Relaxed point defects in Y3Ga5O12 (Ia-3d)

Each is one defect in a periodic cell, named by the atoms that it adds and removes. Nearby atoms may have rearranged, and its site needn't be the most stable one. Unless it was free, the lattice is the bulk crystal's, which may come from another functional.

One interstitial O atom (Ga20O49Y12, charge -2), loosely relaxed in r2SCAN:
81
Lattice="6.1412 6.1412 -6.1412 6.1412 6.1412 6.1412 6.1412 -6.1412 -6.1412" pbc="T T T"
O 12.037 0.396 -10.545
Ga 9.227 -3.02 -9.213
Ga 10.728 0.166 -9.153
Ga 9.403 3.001 -9.152
O 11.132 2 -9.03
O 13.609 2.407 -8.835
O 9.201 0.997 -8.285
Ga 12.181 3.026 -7.749
O 8.619 3.404 -7.387
O 7.888 -0.468 -6.746
O 6.826 -4.299 -6.464
O 12.965 4.263 -6.491
O 11.587 1.846 -6.386
Ga 9.3 4.608 -6.172
Ga 9.195 -1.561 -6.115
Ga 12.263 0.015 -6.143
Y 9.166 1.493 -6.118
Y 15.368 4.601 -6.148
O 6.835 1.844 -5.813
O 8.042 5.774 -5.522
O 14.125 6.46 -5.487
O 10.423 -0.36 -5.433
O 8.55 -2.762 -4.884
O 14.691 2.741 -4.913
O 9.895 3.4 -4.906
Ga 6.152 3.108 -4.634
Y 12.283 3.071 -4.624
Y 6.098 -3.11 -4.511
O 6.509 -0.641 -4.333
O 12.628 0.671 -4.291
O 11.909 5.431 -4.334
O 15.723 4.952 -3.767
O 9.563 7.354 -3.775
O 8.885 1.227 -3.728
O 4.923 2.46 -3.419
O 7.378 3.756 -3.42
O 13.568 8.538 -3.424
Ga 7.674 -0.016 -3.067
Y 10.76 0 -3.071
Y 4.612 0.101 -3.11
Ga 9.215 3.074 -3.072
Ga 10.738 6.124 -3.09
Y 13.782 6.066 -3.073
Y 7.649 6.151 -3.087
Ga 9.238 9.206 -3.064
O 11.06 2.39 -2.726
O 13.506 3.739 -2.731
O 5.027 -1.892 -2.614
O 8.901 -1.219 -2.389
O 2.718 1.262 -2.401
O 9.54 4.911 -2.39
O 6.508 0.739 -1.853
O 5.783 5.467 -1.818
O 11.932 6.805 -1.85
Y 12.341 9.171 -1.574
Y 6.138 3.11 -1.536
Ga 12.28 3.072 -1.507
O 8.522 2.746 -1.238
O 3.755 3.408 -1.222
O 9.931 8.863 -1.241
O 10.443 0.335 -0.716
O 7.975 6.485 -0.678
O 4.317 -0.247 -0.642
O 11.54 4.282 -0.328
Ga 6.157 -0.02 -0.044
Y 3.064 1.533 0.013
Ga 9.206 1.527 -0.028
Y 9.207 4.609 0.023
Ga 12.266 6.111 0.006
Ga 9.201 7.69 -0.028
Ga 12.319 12.233 -0.047
O 11.605 10.384 0.241
O 5.499 1.86 0.332
O 6.829 4.322 0.336
O 10.439 6.507 0.665
O 9.855 2.743 1.187
Ga 6.196 3.068 1.534
O 8.897 4.907 2.367
O 4.941 3.74 2.729
Ga 7.708 6.125 3.049
O 6.505 5.443 4.275

One interstitial O atom (Ga20O49Y12), loosely relaxed in r2SCAN:
81
Lattice="6.1412 6.1412 -6.1412 6.1412 6.1412 6.1412 6.1412 -6.1412 -6.1412" pbc="T T T"
O 11.644 0.102 -10.59
O 12.224 1.282 -9.822
Ga 10.628 -0.12 -9.024
O 13.583 2.658 -8.786
O 9.519 1.232 -8.506
Ga 12.255 3.14 -7.656
O 8.534 3.427 -7.388
O 7.969 -0.321 -6.834
O 11.589 1.864 -6.496
O 6.752 -4.295 -6.411
O 12.942 4.35 -6.431
Ga 9.212 -1.512 -6.163
Ga 9.211 4.626 -6.161
Ga 12.285 0.021 -6.143
Y 9.195 1.565 -6.14
Y 15.347 4.619 -6.149
O 6.83 1.865 -5.813
O 10.436 -0.312 -5.48
O 7.947 5.807 -5.488
O 14.143 6.506 -5.455
O 8.547 -2.691 -4.917
O 14.648 2.73 -4.926
O 9.888 3.44 -4.915
Y 6.212 -2.854 -4.591
Ga 6.115 3.087 -4.621
Y 12.27 3.091 -4.601
O 6.477 -0.58 -4.294
O 12.617 0.711 -4.326
O 11.927 5.493 -4.287
O 8.87 1.258 -3.774
O 15.583 4.869 -3.696
O 9.496 7.374 -3.745
O 4.896 2.412 -3.405
O 7.363 3.744 -3.413
O 13.531 8.543 -3.42
Ga 3.096 -3.058 -3.084
Ga 9.231 -3.031 -3.058
Y 4.59 0.041 -3.058
Y 10.736 0.018 -3.101
Ga 9.211 3.074 -3.07
Ga 15.304 3.052 -3.062
Y 7.675 6.048 -3.073
Ga 10.72 6.168 -3.067
Y 13.776 6.158 -3.079
Ga 7.685 0.048 -3.044
O 4.893 -2.295 -2.713
O 11.036 2.384 -2.735
O 13.463 3.73 -2.714
O 8.903 -1.164 -2.383
O 2.697 1.232 -2.375
O 9.568 4.903 -2.375
O 6.469 0.706 -1.825
O 5.79 5.39 -1.791
O 11.925 6.861 -1.85
Y 12.279 9.203 -1.555
Y 6.138 3.054 -1.521
Ga 12.24 3.064 -1.512
O 8.531 2.738 -1.225
O 3.737 3.403 -1.228
O 9.912 8.886 -1.236
O 4.288 -0.291 -0.666
O 10.443 0.348 -0.749
O 7.972 6.482 -0.716
O 11.595 4.355 -0.354
Ga 6.137 0.029 0.02
Ga 9.253 1.548 0.003
Y 3.041 1.554 0.033
Y 9.217 4.614 0.004
Ga 12.268 6.194 -0.012
Ga 9.194 7.692 -0.031
O 6.84 4.315 0.348
O 11.577 10.4 0.263
O 5.446 1.86 0.358
O 10.429 6.508 0.674
O 9.942 2.745 1.23
Ga 6.156 3.089 1.536
O 8.883 4.927 2.355
O 4.909 3.765 2.718
Ga 7.68 6.149 3.013
O 6.487 5.445 4.23
Ga 6.154 6.111 5.998

One interstitial O atom (Ga20O49Y12, charge +2), loosely relaxed in r2SCAN:
81
Lattice="6.1412 6.1412 -6.1412 6.1412 6.1412 6.1412 6.1412 -6.1412 -6.1412" pbc="T T T"
O 11.526 0.456 -10.565
O 11.211 1.827 -10.33
Ga 9.211 3.108 -9.066
Ga 10.576 -0.164 -8.958
O 13.489 2.339 -8.945
O 9.495 1.205 -8.408
Ga 12.27 3.059 -7.717
O 8.524 3.452 -7.32
O 7.942 -0.367 -6.789
O 11.597 1.849 -6.5
O 12.956 4.286 -6.507
O 6.808 -4.264 -6.385
Ga 9.267 -1.498 -6.186
Ga 12.298 0.036 -6.137
Y 9.182 1.556 -6.086
Ga 9.203 4.645 -6.088
Y 15.345 4.57 -6.132
Ga 12.275 6.119 -6.136
O 6.825 1.886 -5.812
O 10.459 -0.301 -5.483
O 14.123 6.441 -5.479
O 7.928 5.84 -5.422
O 8.679 -2.688 -4.905
O 14.65 2.727 -4.908
O 9.897 3.436 -4.891
Y 6.512 -2.662 -4.637
Ga 6.142 3.102 -4.593
Y 12.282 3.076 -4.61
O 6.51 -0.5 -4.3
O 12.64 0.689 -4.32
O 11.942 5.454 -4.299
O 9.55 7.371 -3.758
O 8.9 1.26 -3.722
O 15.602 4.865 -3.707
O 4.908 2.409 -3.407
O 7.387 3.752 -3.381
O 13.562 8.548 -3.407
Y 4.611 0.042 -3.055
Y 10.758 -0.021 -3.123
Ga 15.307 3.038 -3.062
Ga 9.243 3.093 -3.065
Y 7.71 6.121 -3.059
Ga 10.749 6.149 -3.081
Y 13.77 6.141 -3.065
Ga 7.706 0.071 -3.012
Ga 9.27 9.192 -3.04
O 4.929 -2.304 -2.774
O 11.046 2.385 -2.72
O 13.478 3.728 -2.695
O 8.843 -1.249 -2.41
O 2.726 1.207 -2.387
O 9.543 4.936 -2.381
O 11.931 6.857 -1.851
O 6.487 0.719 -1.806
O 5.845 5.468 -1.846
Y 6.141 3.059 -1.519
Ga 12.24 3.065 -1.502
Y 12.292 9.231 -1.533
O 8.575 2.774 -1.161
O 3.778 3.421 -1.247
O 9.904 8.878 -1.22
O 10.458 0.296 -0.795
O 4.286 -0.318 -0.66
O 7.998 6.484 -0.703
O 11.54 4.321 -0.302
Ga 9.169 1.406 -0.158
Y 3.104 1.546 0.006
Y 9.192 4.669 -0.019
Ga 12.246 6.234 -0.025
Ga 9.204 7.691 0.006
O 6.83 4.323 0.335
O 11.615 10.484 0.343
O 5.471 1.844 0.36
O 10.431 6.506 0.695
O 9.943 2.344 1.363
Ga 6.173 3.08 1.538
O 8.907 4.853 2.331
O 4.941 3.755 2.744
Ga 7.713 6.119 3.002
O 6.524 5.445 4.24
Ga 6.185 6.138 5.982

One interstitial O atom (Ga20O49Y12, charge -1, atomic moments summing to 0.9 μB), loosely relaxed in r2SCAN:
81
Lattice="6.1412 6.1412 -6.1412 6.1412 6.1412 6.1412 6.1412 -6.1412 -6.1412" pbc="T T T"
O 11.896 -0.326 -10.543
O 11.897 1.433 -9.459
Ga 9.246 3.067 -9.199
Ga 10.7 0.004 -9.101
O 13.698 2.637 -8.767
O 9.424 1.22 -8.452
Ga 12.268 3.037 -7.706
O 8.527 3.436 -7.369
O 7.954 -0.347 -6.808
O 11.576 1.853 -6.466
O 12.936 4.306 -6.465
O 6.747 -4.303 -6.36
Ga 9.222 -1.513 -6.158
Ga 9.247 4.627 -6.159
Y 15.36 4.607 -6.15
Ga 12.265 0.01 -6.131
Y 9.183 1.554 -6.126
O 6.837 1.847 -5.792
O 8.02 5.837 -5.518
O 14.13 6.482 -5.469
O 10.423 -0.316 -5.431
O 8.558 -2.694 -4.914
O 14.664 2.743 -4.926
O 9.901 3.435 -4.908
Ga 6.125 3.126 -4.622
Y 12.274 3.093 -4.608
Y 6.202 -2.922 -4.54
O 6.484 -0.616 -4.281
O 12.622 0.712 -4.307
O 11.922 5.474 -4.294
O 8.878 1.267 -3.754
O 9.536 7.391 -3.774
O 15.594 4.921 -3.694
O 4.902 2.428 -3.413
O 7.375 3.742 -3.406
O 13.532 8.525 -3.431
Y 4.603 0.041 -3.056
Y 10.752 0.046 -3.069
Ga 9.198 3.103 -3.062
Ga 15.33 3.087 -3.069
Y 13.783 6.136 -3.062
Y 7.576 6.214 -3.072
Ga 10.704 6.151 -3.074
Ga 7.695 0.042 -3.047
O 4.891 -2.267 -2.678
O 11.036 2.399 -2.712
O 13.471 3.716 -2.7
O 8.938 -1.142 -2.371
O 2.713 1.248 -2.381
O 9.522 4.931 -2.37
O 6.482 0.71 -1.834
O 11.921 6.827 -1.845
O 5.734 5.373 -1.731
Y 12.296 9.161 -1.569
Y 6.141 3.098 -1.535
Ga 12.251 3.055 -1.484
O 8.533 2.739 -1.21
O 3.734 3.401 -1.226
O 9.939 8.863 -1.247
O 4.314 -0.29 -0.682
O 10.46 0.354 -0.674
O 7.955 6.502 -0.689
O 11.585 4.331 -0.324
Ga 6.148 0.003 -0.002
Ga 9.231 1.547 0.02
Y 3.079 1.557 0.028
Y 9.203 4.623 0.004
Ga 12.267 6.172 0.005
Ga 9.201 7.697 -0.034
O 11.561 10.309 0.172
O 5.465 1.859 0.34
O 6.858 4.317 0.365
O 10.426 6.503 0.683
O 9.907 2.748 1.245
Ga 6.171 3.076 1.527
O 8.884 4.925 2.378
O 4.942 3.78 2.715
Ga 7.688 6.153 3.037
Ga 3.147 3.131 3.069
O 6.49 5.47 4.259
Ga 6.167 6.089 6.056

One interstitial O atom (Ga20O49Y12, charge +1, atomic moments summing to 0.9 μB), loosely relaxed in r2SCAN:
81
Lattice="6.1412 6.1412 -6.1412 6.1412 6.1412 6.1412 6.1412 -6.1412 -6.1412" pbc="T T T"
O 11.937 0.691 -10.465
Ga 10.724 -0.001 -9.269
Ga 9.246 3.04 -9.211
O 13.518 2.365 -8.882
O 9.571 1.227 -8.512
Ga 12.309 3.049 -7.672
O 8.526 3.414 -7.376
O 7.98 -0.323 -6.827
O 6.827 -4.308 -6.501
O 12.969 4.346 -6.523
O 11.668 1.842 -6.399
Ga 12.237 -0.033 -6.321
Ga 9.204 -1.53 -6.158
Ga 9.208 4.615 -6.152
Y 9.204 1.542 -6.133
Y 15.347 4.604 -6.14
Ga 18.402 6.141 -6.125
O 6.824 1.833 -5.796
O 10.456 -0.327 -5.49
O 7.978 5.811 -5.475
O 14.118 6.495 -5.472
O 8.53 -2.722 -4.917
O 14.638 2.731 -4.922
O 9.88 3.429 -4.911
Y 12.202 3.329 -4.65
Y 6.143 -3.076 -4.614
Ga 6.113 3.064 -4.618
O 6.484 -0.692 -4.312
O 11.937 5.548 -4.315
O 8.891 1.214 -3.768
O 15.661 4.919 -3.783
O 9.548 7.374 -3.766
O 12.706 1.339 -3.674
O 4.884 2.384 -3.424
O 7.357 3.747 -3.432
O 13.513 8.54 -3.409
Y 4.644 0 -3.093
Ga 7.677 -0.001 -3.089
Ga 9.155 3.068 -3.089
Ga 15.324 3.073 -3.088
Y 7.685 6.137 -3.116
Ga 10.735 6.165 -3.052
Y 13.824 6.178 -3.066
Ga 9.201 9.198 -3.079
Y 10.699 -0.075 -3.035
O 13.486 3.799 -2.751
O 4.939 -2.422 -2.724
O 11.004 2.424 -2.705
O 8.866 -1.234 -2.396
O 9.553 4.904 -2.406
O 2.787 1.2 -2.34
O 6.488 0.712 -1.871
O 5.786 5.434 -1.925
O 11.942 6.829 -1.835
Y 6.124 3.058 -1.559
Ga 12.301 3.08 -1.536
Y 12.263 9.177 -1.525
O 8.528 2.729 -1.252
O 3.733 3.42 -1.255
O 9.882 8.869 -1.236
O 4.316 -0.346 -0.687
O 10.433 0.33 -0.706
O 7.969 6.467 -0.722
O 11.596 4.299 -0.343
Ga 6.152 0.057 -0.038
Y 3.087 1.549 0.006
Ga 9.212 1.537 -0.019
Y 9.209 4.598 -0.014
Ga 12.276 6.134 -0.002
Ga 9.185 7.672 -0.007
O 5.448 1.862 0.319
O 6.82 4.282 0.281
O 11.567 10.438 0.346
O 10.424 6.474 0.673
O 9.899 2.722 1.217
Ga 6.15 3.083 1.523
O 6.61 6.256 1.768
O 8.936 4.872 2.424
O 4.906 3.751 2.724
Ga 7.821 5.967 3.358
O 6.445 5.397 4.354
